Relaxed structures: CuGa2 with Ag on 1 of 7 Cu sites and Sn on 3 of 14 Ga sites

The cell and atoms relaxed within their starting symmetry. The learned potential PET-MAD chose the sites of any additives.

The crystal (AgCu6Ga11Sn3), relaxed in r2SCAN:
21
Lattice="6.5805 0.0061 -0.0107 1.323 7.0935 -0.0938 2.6219 2.0791 7.6311" pbc="T T T"
Sn 4.553 1.854 0.328
Ga 7.282 4.517 0.752
Cu 5.523 6.312 1.172
Sn 1.976 1.008 1.541
Ga 4.685 4.028 1.948
Cu 2.643 5.604 2.258
Ga 7.262 7.395 2.689
Ga 1.951 3.295 2.912
Cu 6.684 4.992 3.218
Ga 4.647 6.598 3.64
Ga 5.889 2.562 3.927
Cu 3.848 4.212 4.346
Ga 8.567 5.985 4.714
Ga 3.211 1.77 4.839
Cu 7.881 3.534 5.329
Ga 5.87 5.145 5.62
Ga 8.446 8.227 5.874
Cu 5.027 2.842 6.329
Ga 3.27 4.678 6.769
Sn 6.103 7.329 7.188
Ag 10.462 9.08 7.4
